Crystal record: Cu2Hg2In2Te3S3 (P1)

Cu2Hg2In2Te3S3 was derived from CuHgInTe3 (Cm; itself a constructed crystal) by replacing 50% of the Te by S in an ordered pattern.

r2SCAN: meta-GGA DFT (our DFT code), gave the structure
PBEsol: plane-wave DFT (our DFT code), relaxed for itself
MACE-MPA-0: machine-learned potential, relaxed for itself

Computing times, on virtual CPUs of a shared AMD EPYC server
Method | k-points | One run
r2SCAN (our DFT code) | 4×3×4 | 2.4 min on 1 CPU
PBEsol (our DFT code) | 4×3×4 | 92 s on 1 CPU
r2SCAN+D4 (our DFT code) | 4×3×4 | 1.7 min on 1 CPU
HSE06 (VASP) | 2×2×2 | not given
HSEsol (VASP) | 2×2×2 | not given
MACE-MPA-0 | n/a | under 1 s on 1 CPU
One run is the wall time to compute the 12-atom cell from scratch, at fixed geometry with those k-points, plus any analysis of its bands, orbitals and charges, which differs between methods.

The formation energy's elemental references include the S8 molecule.

Formation energy (eV/atom): r2SCAN gives −0.381, PBEsol gives −0.275, MACE-MPA-0 gives −0.293
Volume per atom (Å³): r2SCAN gives 27.16, PBEsol gives 26.47, MACE-MPA-0 gives 28.31
Bulk modulus (GPa): PBEsol gives 56, MACE-MPA-0 gives 41
Shear modulus (GPa): PBEsol gives 19, MACE-MPA-0 gives 15

It has no band gap in r2SCAN.

At 0 K, r2SCAN finds no imaginary vibration at the zone centre. Its r2SCAN energy of mixing from CuHgInTe3 and CuHgInS3 in the Cm structure is +26 meV/atom.

data_Cu2Hg2In2Te3S3
_symmetry_space_group_name_H-M 'P1'
_symmetry_Int_Tables_number 1
_cell_length_a 7.339
_cell_length_b 7.374
_cell_length_c 7.377
_cell_angle_alpha 69.95
_cell_angle_beta 80.52
_cell_angle_gamma 60.34
loop_
_atom_site_label
_atom_site_fract_x
_atom_site_fract_y
_atom_site_fract_z
Cu1 0.0409 0.9912 0.0144
Cu2 0.9912 0.5292 0.5263
In1 0.315 0.3365 0.9946
In2 0.3404 0.8296 0.5012
S1 0.3224 0.9641 0.1289
S2 0.3023 0.4757 0.6249
Te1 0.0004 0.6468 0.1519
Te2 0.0089 0.1457 0.6488
Te3 0.6879 0.2716 0.1158
S3 0.6747 0.7785 0.6125
Hg1 0.6596 0.165 0.52
Hg2 0.6645 0.6872 0.9858